Relaxed structures: Pnma La2TiO5(001) on Cmce BaSiN2(010)

2 cells of La2TiO5(001) on 2 of BaSiN2(010), with [010] along [001]; the film is strained by +1.8% and −3.4% in the plane and +1.2% along its normal. The learned potential PET-MAD placed the film on the substrate, for up to three pairs of terminations. DFT then relaxed up to 6 Å on each side of the interface, with the rest of the substrate held and the rest of the film rigid, and the same atoms of each slab alone.

The interface (32 Ba, 32 La, 64 N, 80 O, 32 Si and 16 Ti atoms), relaxed in r2SCAN+rVV10:
256
Lattice="0 7.5741 0 -11.1989 0 0 0 0 60.48" pbc="T T F"
Ba -8.394 0.371 7.812
Ba -2.795 0.371 7.812
Ba -11.195 3.434 7.806
Ba -5.595 3.434 7.806
N -5.6 0.67 8.52
N 0 0.67 8.52
N -8.398 3.132 8.522
N -2.798 3.132 8.522
N -9.798 5.685 8.608
N -6.998 5.688 8.604
N -4.199 5.685 8.608
N -1.398 5.688 8.604
Si -8.396 4.818 9.086
Si -2.797 4.818 9.086
Si -11.197 6.558 9.086
Si -5.598 6.558 9.086
Si -11.196 1.087 10.246
Si -5.597 1.087 10.246
Si -8.396 2.716 10.248
Si -2.796 2.716 10.248
N -9.796 1.901 10.81
N -6.998 1.9 10.811
N -4.196 1.901 10.81
N -1.398 1.9 10.811
N -8.396 4.391 10.819
N -2.797 4.391 10.819
N -11.197 6.987 10.817
N -5.598 6.987 10.817
Ba -11.198 4.317 11.542
Ba -5.598 4.317 11.542
Ba -8.395 7.06 11.539
Ba -2.796 7.06 11.539
Ba -5.599 0.492 13.488
Ba 0 0.492 13.488
Ba -8.399 3.295 13.488
Ba -2.8 3.295 13.488
N -8.399 0.611 14.204
N -2.8 0.611 14.204
N -5.599 3.176 14.204
N 0 3.176 14.204
N -9.799 5.681 14.254
N -6.999 5.681 14.254
N -4.2 5.681 14.254
N -1.4 5.681 14.254
Si -5.599 4.85 14.799
Si 0 4.85 14.799
Si -8.399 6.511 14.799
Si -2.8 6.511 14.799
Si -8.399 1.063 15.919
Si -2.8 1.063 15.919
Si -5.599 2.724 15.919
Si 0 2.724 15.919
N -9.799 1.893 16.464
N -6.999 1.893 16.464
N -4.2 1.893 16.464
N -1.4 1.893 16.464
N -5.599 4.398 16.514
N 0 4.398 16.514
N -8.399 6.963 16.514
N -2.8 6.963 16.514
Ba -8.399 4.279 17.229
Ba -2.8 4.279 17.229
Ba -5.599 7.082 17.229
Ba 0 7.082 17.229
Ba -8.399 0.492 19.174
Ba -2.8 0.492 19.174
Ba -5.599 3.295 19.174
Ba 0 3.295 19.174
N -5.599 0.611 19.889
N 0 0.611 19.889
N -8.399 3.176 19.889
N -2.8 3.176 19.889
N -9.799 5.681 19.939
N -6.999 5.681 19.939
N -4.2 5.681 19.939
N -1.4 5.681 19.939
Si -8.399 4.85 20.484
Si -2.8 4.85 20.484
Si -5.599 6.511 20.484
Si 0 6.511 20.484
Si -5.599 1.063 21.605
Si 0 1.063 21.605
Si -8.399 2.724 21.605
Si -2.8 2.724 21.605
N -9.799 1.893 22.15
N -6.999 1.893 22.15
N -4.2 1.893 22.15
N -1.4 1.893 22.15
N -8.399 4.398 22.199
N -2.8 4.398 22.199
N -5.599 6.963 22.199
N 0 6.963 22.199
Ba -5.599 4.279 22.915
Ba 0 4.279 22.915
Ba -8.399 7.082 22.915
Ba -2.8 7.082 22.915
Ba -11.183 0.52 24.839
Ba -5.594 0.49 24.798
Ba -8.404 3.281 24.894
Ba -2.78 3.257 24.888
N -1.377 5.672 25.522
N -2.833 0.591 25.565
N -5.631 3.118 25.638
N -11.146 3.184 25.581
N -4.198 5.631 25.638
N -9.792 5.733 25.586
N -6.979 5.666 25.613
N -8.317 0.628 25.671
Si -11.176 4.865 26.128
Si -2.771 6.476 26.129
Si -5.608 4.794 26.166
Si -8.374 6.499 26.195
Si -2.781 1.012 27.321
Si -11.177 2.769 27.326
Si -8.354 1.007 27.43
Si -5.601 2.716 27.373
N -1.393 1.91 27.751
N -2.724 6.9 27.823
N -9.772 1.907 27.852
N -4.195 1.858 27.867
N -11.192 4.447 27.858
N -5.609 4.393 27.918
N -8.381 6.885 27.911
N -6.95 1.849 28.032
Ba -5.487 7.038 28.181
Ba -11.187 7.155 28.339
Ba -2.79 4.164 28.656
Ba -8.467 4.127 28.771
La -5.657 1.8 30.622
O -4.277 7.286 30.637
O -4.207 3.685 30.903
O -10.913 7.367 30.965
O -7.172 3.597 31.172
O -10.296 3.671 31.165
La -5.723 5.524 31.229
Ti -10.767 1.73 31.432
O -7.007 7.544 31.541
Ti -10.8 5.516 31.572
O -1.187 1.903 32.075
O -1.226 5.355 32.203
La -2.591 7.435 32.169
La -2.881 3.587 32.775
O -9.796 1.547 32.912
O -4.142 1.501 32.965
O -9.778 5.692 33.018
La -8.434 3.601 33.101
O -4.03 5.759 33.069
O -6.826 5.269 33.613
La -7.931 7.452 33.592
O -6.997 2.042 34.084
Ti -5.25 1.743 34.448
O -4.599 3.623 34.457
Ti -5.208 5.53 34.453
O -5.6 7.402 34.589
O -1.603 7.432 34.627
O -1.496 3.614 34.762
La -0.106 1.712 35.113
La -0.119 5.534 35.115
O -9.74 3.627 35.41
O -9.703 7.41 35.448
O -4.682 1.727 36.231
O -4.682 5.514 36.231
La -3.105 3.621 36.545
La -3.105 7.408 36.545
O -1.676 1.739 37.031
O -1.676 5.526 37.031
O -9.92 1.726 37.265
Ti -9.356 3.613 37.306
O -9.92 5.513 37.265
Ti -9.356 7.4 37.306
O -7.644 3.674 37.792
O -7.644 7.461 37.792
La -6.104 1.738 38.311
La -6.104 5.526 38.311
O -4.688 3.617 38.454
O -4.688 7.404 38.454
O -10.287 3.619 38.982
O -10.287 7.406 38.982
La -0.504 1.739 39.121
La -0.504 5.526 39.121
O -2.043 3.675 39.643
O -2.043 7.462 39.643
Ti -3.755 3.611 40.128
Ti -3.755 7.398 40.128
O -4.317 1.725 40.172
O -4.317 5.512 40.172
O -7.271 1.733 40.404
O -7.271 5.52 40.404
La -8.703 3.621 40.886
La -8.703 7.409 40.886
O -10.28 1.727 41.2
O -10.28 5.514 41.2
O -4.087 3.614 41.99
O -4.087 7.401 41.99
La -5.663 1.721 42.3
La -5.663 5.508 42.3
O -7.093 3.608 42.786
O -7.093 7.395 42.786
O -10.046 3.616 43.017
O -10.046 7.403 43.017
Ti -10.613 1.719 43.06
Ti -10.613 5.506 43.06
O -1.129 1.669 43.536
O -1.129 5.456 43.536
La -2.667 3.603 44.07
La -2.667 7.39 44.07
O -4.086 1.722 44.211
O -4.086 5.509 44.211
O -9.687 1.723 44.739
O -9.687 5.51 44.739
La -8.267 3.603 44.877
La -8.267 7.39 44.877
O -6.73 1.666 45.411
O -6.73 5.453 45.411
Ti -5.016 1.723 45.887
O -4.452 3.616 45.928
Ti -5.016 5.51 45.887
O -4.452 7.403 45.928
O -1.497 3.614 46.164
O -1.497 7.401 46.164
La -0.064 1.72 46.648
La -0.064 5.508 46.648
O -9.689 3.615 46.961
O -9.689 7.402 46.961
O -4.647 1.722 47.751
O -4.647 5.508 47.751
La -3.063 3.616 48.073
La -3.063 7.403 48.073
O -1.637 1.72 48.513
O -1.637 5.507 48.513
O -9.847 1.721 48.746
O -9.847 5.508 48.746
Ti -9.275 3.611 48.755
Ti -9.275 7.398 48.755
O -7.506 3.61 48.996
O -7.506 7.397 48.996
La -6.233 1.718 49.84
La -6.233 5.505 49.84
O -4.664 3.612 50.154
O -4.664 7.399 50.154
O -10.165 3.613 50.46
O -10.165 7.4 50.46
La -0.388 1.72 50.668
La -0.388 5.507 50.668
O -2.011 3.612 50.939
O -2.011 7.4 50.939
Ti -3.627 3.611 51.612
Ti -3.627 7.398 51.612
O -7.439 1.711 51.696
O -7.439 5.498 51.696
O -3.842 1.723 52.107
O -3.842 5.51 52.107
La -8.866 3.621 52.397
La -8.866 7.408 52.397
O -10.216 1.717 52.613
O -10.216 5.504 52.613

The strained slab of Pnma La2TiO5(001) alone (32 La, 80 O and 16 Ti atoms), relaxed in r2SCAN+rVV10:
128
Lattice="0 7.5741 0 -11.1989 0 0 0 0 35.84" pbc="T T F"
O -4.21 3.603 6.921
O -4.21 7.39 6.921
La -5.588 1.708 7.153
La -5.588 5.495 7.153
O -10.565 3.602 7.391
O -10.565 7.389 7.391
O -6.987 3.602 7.823
O -6.987 7.389 7.823
Ti -10.791 1.709 7.882
Ti -10.791 5.496 7.882
O -1.209 1.709 8.557
O -1.209 5.496 8.557
La -2.838 3.602 8.845
La -2.838 7.389 8.845
O -4.248 1.708 9.073
O -4.248 5.495 9.073
O -9.761 1.708 9.351
O -9.761 5.495 9.351
La -8.21 3.602 9.698
La -8.21 7.389 9.698
O -6.924 1.708 10.502
O -6.924 5.495 10.502
Ti -5.151 1.707 10.765
O -4.598 3.602 10.768
Ti -5.151 5.494 10.765
O -4.598 7.389 10.768
O -1.591 3.604 11.012
O -1.591 7.391 11.012
La -0.164 1.709 11.44
La -0.164 5.496 11.44
O -9.767 3.601 11.757
O -9.767 7.388 11.757
O -4.734 1.708 12.559
O -4.734 5.495 12.559
La -3.158 3.602 12.873
La -3.158 7.389 12.873
O -1.729 1.719 13.359
O -1.729 5.506 13.359
O -9.973 1.706 13.593
Ti -9.409 3.593 13.634
O -9.973 5.493 13.593
Ti -9.409 7.38 13.634
O -7.697 3.654 14.12
O -7.697 7.441 14.12
La -6.157 1.719 14.639
La -6.157 5.506 14.639
O -4.741 3.598 14.782
O -4.741 7.385 14.782
O -10.34 3.599 15.309
O -10.34 7.386 15.309
La -0.557 1.72 15.449
La -0.557 5.507 15.449
O -2.096 3.655 15.97
O -2.096 7.442 15.97
O -4.37 1.705 16.5
Ti -3.808 3.591 16.456
O -4.37 5.492 16.5
Ti -3.808 7.378 16.456
O -7.324 1.713 16.732
O -7.324 5.5 16.732
La -8.755 3.602 17.214
La -8.755 7.389 17.214
O -10.333 1.707 17.528
O -10.333 5.494 17.528
O -4.14 3.595 18.318
O -4.14 7.382 18.318
La -5.716 1.701 18.628
La -5.716 5.488 18.628
O -7.146 3.588 19.114
O -7.146 7.375 19.114
O -10.099 3.596 19.345
O -10.099 7.383 19.345
Ti -10.666 1.699 19.388
Ti -10.666 5.486 19.388
O -1.181 1.649 19.864
O -1.181 5.436 19.864
La -2.72 3.583 20.398
La -2.72 7.37 20.398
O -4.139 1.702 20.539
O -4.139 5.489 20.539
O -9.74 1.703 21.067
O -9.74 5.49 21.067
La -8.32 3.583 21.205
La -8.32 7.37 21.205
O -6.783 1.646 21.739
O -6.783 5.433 21.739
Ti -5.069 1.703 22.215
Ti -5.069 5.49 22.215
O -4.504 3.596 22.256
O -4.504 7.383 22.256
O -1.55 3.594 22.492
O -1.55 7.381 22.492
La -0.117 1.701 22.976
La -0.117 5.488 22.976
O -9.742 3.595 23.289
O -9.742 7.382 23.289
O -4.7 1.702 24.079
O -4.7 5.489 24.079
La -3.116 3.596 24.401
La -3.116 7.383 24.401
O -1.69 1.7 24.841
O -1.69 5.487 24.841
O -9.899 1.701 25.073
Ti -9.327 3.591 25.083
O -9.899 5.488 25.073
Ti -9.327 7.378 25.083
O -7.559 3.59 25.323
O -7.559 7.377 25.323
La -6.286 1.699 26.168
La -6.286 5.486 26.168
O -4.717 3.593 26.482
O -4.717 7.38 26.482
O -10.218 3.594 26.788
O -10.218 7.381 26.788
La -0.441 1.701 26.996
La -0.441 5.488 26.996
O -2.064 3.593 27.267
O -2.064 7.38 27.267
Ti -3.68 3.591 27.94
Ti -3.68 7.378 27.94
O -7.492 1.691 28.024
O -7.492 5.478 28.024
O -3.894 1.703 28.435
O -3.894 5.49 28.435
La -8.919 3.602 28.725
La -8.919 7.389 28.725
O -10.269 1.698 28.941
O -10.269 5.485 28.941

The interface (32 Ba, 32 La, 64 N, 80 O, 32 Si and 16 Ti atoms), relaxed in r2SCAN+rVV10:
256
Lattice="0 7.5741 0 -11.1989 0 0 0 0 60.48" pbc="T T F"
Ba -8.394 0.371 6.842
Ba -2.795 0.371 6.842
Ba -11.195 3.434 6.835
Ba -5.595 3.434 6.835
N -5.6 0.67 7.55
N 0 0.67 7.55
N -8.398 3.132 7.551
N -2.798 3.132 7.551
N -9.798 5.685 7.638
N -6.998 5.688 7.634
N -4.199 5.685 7.638
N -1.398 5.688 7.634
Si -8.396 4.818 8.116
Si -2.797 4.818 8.116
Si -11.197 6.558 8.116
Si -5.598 6.558 8.116
Si -11.196 1.087 9.276
Si -5.597 1.087 9.276
Si -8.396 2.716 9.278
Si -2.796 2.716 9.278
N -9.796 1.901 9.84
N -6.998 1.9 9.841
N -4.196 1.901 9.84
N -1.398 1.9 9.841
N -8.396 4.391 9.849
N -2.797 4.391 9.849
N -11.197 6.987 9.846
N -5.598 6.987 9.846
Ba -11.198 4.317 10.572
Ba -5.598 4.317 10.572
Ba -8.395 7.06 10.569
Ba -2.796 7.06 10.569
Ba -5.599 0.492 12.518
Ba 0 0.492 12.518
Ba -8.399 3.295 12.518
Ba -2.8 3.295 12.518
N -8.399 0.611 13.234
N -2.8 0.611 13.234
N -5.599 3.176 13.234
N 0 3.176 13.234
N -9.799 5.681 13.284
N -6.999 5.681 13.284
N -4.2 5.681 13.284
N -1.4 5.681 13.284
Si -5.599 4.85 13.828
Si 0 4.85 13.828
Si -8.399 6.511 13.828
Si -2.8 6.511 13.828
Si -8.399 1.063 14.949
Si -2.8 1.063 14.949
Si -5.599 2.724 14.949
Si 0 2.724 14.949
N -9.799 1.893 15.494
N -6.999 1.893 15.494
N -4.2 1.893 15.494
N -1.4 1.893 15.494
N -5.599 4.398 15.544
N 0 4.398 15.544
N -8.399 6.963 15.544
N -2.8 6.963 15.544
Ba -8.399 4.279 16.259
Ba -2.8 4.279 16.259
Ba -5.599 7.082 16.259
Ba 0 7.082 16.259
Ba -8.399 0.492 18.204
Ba -2.8 0.492 18.204
Ba -5.599 3.295 18.204
Ba 0 3.295 18.204
N -5.599 0.611 18.919
N 0 0.611 18.919
N -8.399 3.176 18.919
N -2.8 3.176 18.919
N -9.799 5.681 18.969
N -6.999 5.681 18.969
N -4.2 5.681 18.969
N -1.4 5.681 18.969
Si -8.399 4.85 19.514
Si -2.8 4.85 19.514
Si -5.599 6.511 19.514
Si 0 6.511 19.514
Si -5.599 1.063 20.635
Si 0 1.063 20.635
Si -8.399 2.724 20.635
Si -2.8 2.724 20.635
N -9.799 1.893 21.179
N -6.999 1.893 21.179
N -4.2 1.893 21.179
N -1.4 1.893 21.179
N -8.399 4.398 21.229
N -2.8 4.398 21.229
N -5.599 6.963 21.229
N 0 6.963 21.229
Ba -5.599 4.279 21.945
Ba 0 4.279 21.945
Ba -8.399 7.082 21.945
Ba -2.8 7.082 21.945
Ba -5.596 0.486 23.887
Ba -0.004 0.501 23.883
Ba -8.398 3.31 23.876
Ba -2.821 3.255 23.899
N -1.406 5.657 24.518
N -8.373 0.589 24.561
N -2.812 0.561 24.591
N -11.188 3.186 24.567
N -9.799 5.678 24.621
N -5.647 3.154 24.678
N -4.207 5.631 24.731
N -6.989 5.673 24.72
Si -0.021 4.864 25.14
Si -8.41 6.495 25.196
Si -2.768 6.46 25.174
Si -5.614 4.804 25.262
Si -8.404 1.066 26.243
Si -2.757 1.007 26.314
Si -0.005 2.751 26.286
Si -5.604 2.701 26.407
N -9.784 1.922 26.777
N -4.142 1.895 26.809
N -1.376 1.882 26.783
N -6.988 1.803 26.894
N -0.074 4.437 26.855
N -2.685 6.897 26.884
N -8.476 6.98 26.896
N -5.594 4.363 27.021
Ba -5.349 7.077 27.398
Ba -2.712 4.062 27.674
Ba -8.713 4.278 27.688
Ba -0.052 7.179 27.743
La -8.011 0.557 29.182
O -6.368 6.656 29.72
O -8.103 2.814 29.863
La -6.229 4.41 29.905
O -9.557 6.577 29.996
O -8.251 0.793 31.605
O -5.178 3.995 31.645
O -8.111 4.683 31.595
Ti -8.674 2.752 31.679
Ti -8.842 6.436 31.747
O -10.431 2.753 32.004
O -10.345 6.419 32.712
La -0.724 0.807 32.846
La -0.812 4.567 32.845
O -2.108 2.658 32.902
O -2.088 6.501 32.859
O -7.801 2.73 33.344
O -7.69 6.498 33.384
La -6.417 0.809 33.57
La -6.217 4.588 33.59
O -4.857 6.582 34.159
O -4.907 2.586 34.352
Ti -3.133 2.667 34.529
Ti -3.103 6.503 34.497
O -2.485 0.789 34.595
O -2.614 4.588 34.557
O -10.758 0.849 34.815
O -10.819 4.521 34.823
La -9.338 6.461 35.207
La -9.32 2.704 35.321
O -7.736 0.799 35.564
O -7.777 4.584 35.604
O -2.747 2.689 36.379
O -2.747 6.476 36.379
La -1.17 0.796 36.692
La -1.17 4.583 36.692
O -10.94 2.7 37.178
O -10.94 6.487 37.178
O -7.985 2.687 37.412
O -7.985 6.474 37.412
Ti -7.421 0.787 37.453
Ti -7.421 4.574 37.453
O -5.709 0.848 37.939
O -5.709 4.635 37.939
La -4.169 2.7 38.458
La -4.169 6.487 38.458
O -2.753 0.792 38.601
O -2.753 4.579 38.601
O -8.352 0.793 39.129
O -8.352 4.58 39.129
La -9.768 2.701 39.268
La -9.768 6.488 39.268
O -0.108 0.85 39.79
O -0.108 4.636 39.79
Ti -1.82 0.786 40.275
O -2.382 2.686 40.319
Ti -1.82 4.573 40.275
O -2.382 6.473 40.319
O -5.336 2.694 40.551
O -5.336 6.481 40.551
La -6.767 0.796 41.033
La -6.767 4.583 41.033
O -8.345 2.688 41.348
O -8.345 6.475 41.348
O -2.152 0.789 42.137
O -2.152 4.576 42.137
La -3.728 2.682 42.447
La -3.728 6.469 42.447
O -5.158 0.783 42.933
O -5.158 4.57 42.933
O -8.111 0.791 43.164
Ti -8.678 2.68 43.207
O -8.111 4.578 43.164
Ti -8.678 6.468 43.207
O -10.392 2.63 43.683
O -10.392 6.417 43.683
La -0.732 0.778 44.217
La -0.732 4.565 44.217
O -2.151 2.683 44.358
O -2.151 6.47 44.358
O -7.752 2.684 44.886
O -7.752 6.471 44.886
La -6.332 0.777 45.024
La -6.332 4.564 45.024
O -4.795 2.627 45.558
O -4.795 6.414 45.558
Ti -3.081 2.684 46.034
Ti -3.081 6.471 46.034
O -2.516 0.79 46.075
O -2.516 4.577 46.075
O -10.761 0.789 46.311
O -10.761 4.576 46.311
La -9.328 2.682 46.795
La -9.328 6.469 46.795
O -7.754 0.789 47.108
O -7.754 4.577 47.108
O -2.715 2.683 47.881
O -2.715 6.47 47.881
La -1.179 0.79 48.194
La -1.179 4.577 48.194
O -10.909 2.682 48.722
O -10.909 6.469 48.722
O -7.942 2.682 48.894
O -7.942 6.469 48.894
Ti -7.374 0.787 48.963
Ti -7.374 4.574 48.963
O -5.606 0.787 49.202
O -5.606 4.574 49.202
La -4.259 2.682 49.969
La -4.259 6.469 49.969
O -2.699 0.786 50.156
O -2.699 4.573 50.156
O -8.374 0.787 50.575
O -8.374 4.574 50.575
La -9.678 2.683 50.697
La -9.678 6.47 50.697
O -0.022 0.785 51.353
O -0.022 4.572 51.353
Ti -1.741 0.782 51.758
Ti -1.741 4.569 51.758
O -2.14 2.678 51.87
O -2.14 6.465 51.87
O -4.998 2.723 52.112
O -4.998 6.51 52.112
O -2.464 0.787 53.616
O -2.464 4.574 53.616
La -3.686 2.682 53.691
La -3.686 6.469 53.691

The strained slab of Pnma La2TiO5(001) alone (32 La, 80 O and 16 Ti atoms), relaxed in r2SCAN+rVV10:
128
Lattice="0 7.5741 0 -11.1989 0 0 0 0 38.4" pbc="T T F"
O -6.382 6.93 6.503
La -8.018 0.592 6.813
La -6.784 4.867 7.503
O -8.039 2.786 7.623
O -8.851 6.273 7.695
O -5.498 4.761 9.181
O -8.128 0.713 9.256
Ti -8.651 2.717 9.426
O -8.262 4.589 9.55
Ti -8.8 6.465 9.559
O -10.411 2.644 9.782
O -10.438 6.503 10.242
La -0.777 0.807 10.607
La -0.794 4.567 10.571
O -2.127 2.684 10.653
O -2.101 6.474 10.655
O -7.761 2.602 11.098
O -7.75 6.506 11.174
La -6.261 4.575 11.253
La -6.372 0.763 11.394
O -4.885 2.615 11.967
O -4.878 6.522 11.994
Ti -3.124 2.674 12.278
O -2.575 4.575 12.34
Ti -3.114 6.473 12.276
O -2.525 0.791 12.354
O -10.773 0.824 12.582
O -10.802 4.543 12.555
La -9.354 6.456 13.023
La -9.321 2.693 13.056
O -7.737 0.789 13.34
O -7.808 4.575 13.371
O -2.757 2.683 14.144
O -2.757 6.47 14.144
La -1.181 0.79 14.458
La -1.181 4.577 14.458
O -10.95 2.695 14.943
O -10.95 6.482 14.943
Ti -7.431 0.782 15.219
O -7.995 2.681 15.178
Ti -7.431 4.569 15.219
O -7.995 6.468 15.178
O -5.719 0.843 15.704
O -5.719 4.63 15.704
La -4.18 2.694 16.224
La -4.18 6.481 16.224
O -2.763 0.786 16.366
O -2.763 4.573 16.366
O -8.362 0.788 16.894
O -8.362 4.575 16.894
La -9.779 2.695 17.034
La -9.779 6.482 17.034
O -0.119 0.844 17.555
O -0.119 4.631 17.555
Ti -1.83 0.78 18.04
Ti -1.83 4.567 18.04
O -2.393 2.681 18.084
O -2.393 6.468 18.084
O -5.346 2.689 18.316
O -5.346 6.476 18.316
La -6.778 0.79 18.799
La -6.778 4.577 18.799
O -8.355 2.683 19.113
O -8.355 6.47 19.113
O -2.163 0.783 19.902
O -2.163 4.57 19.902
La -3.738 2.677 20.212
La -3.738 6.464 20.212
O -5.168 0.777 20.699
O -5.168 4.564 20.699
O -8.122 0.785 20.93
O -8.122 4.572 20.93
Ti -8.689 2.675 20.972
Ti -8.689 6.462 20.972
O -10.403 2.625 21.448
O -10.403 6.412 21.448
La -0.742 0.772 21.982
La -0.742 4.559 21.982
O -2.161 2.678 22.123
O -2.161 6.465 22.123
O -7.762 2.679 22.651
O -7.762 6.466 22.651
La -6.343 0.772 22.79
La -6.343 4.559 22.79
O -4.806 2.622 23.323
O -4.806 6.409 23.323
O -2.527 0.785 23.841
Ti -3.091 2.679 23.799
O -2.527 4.572 23.841
Ti -3.091 6.466 23.799
O -10.772 0.783 24.077
O -10.772 4.57 24.077
La -9.339 2.676 24.56
La -9.339 6.463 24.56
O -7.764 0.784 24.874
O -7.764 4.571 24.874
O -2.725 2.678 25.646
O -2.725 6.465 25.646
La -1.189 0.785 25.959
La -1.189 4.572 25.959
O -10.919 2.676 26.488
O -10.919 6.463 26.488
Ti -7.384 0.781 26.728
O -7.952 2.676 26.659
Ti -7.384 4.568 26.728
O -7.952 6.463 26.659
O -5.617 0.781 26.968
O -5.617 4.568 26.968
La -4.269 2.676 27.734
La -4.269 6.464 27.734
O -2.709 0.78 27.922
O -2.709 4.567 27.922
O -8.384 0.782 28.34
O -8.384 4.569 28.34
La -9.688 2.677 28.462
La -9.688 6.464 28.462
O -0.033 0.779 29.118
O -0.033 4.566 29.118
Ti -1.751 0.776 29.523
Ti -1.751 4.564 29.523
O -2.15 2.672 29.636
O -2.15 6.459 29.636
O -5.009 2.717 29.877
O -5.009 6.504 29.877
O -2.474 0.781 31.381
O -2.474 4.568 31.381
La -3.696 2.677 31.456
La -3.696 6.464 31.456
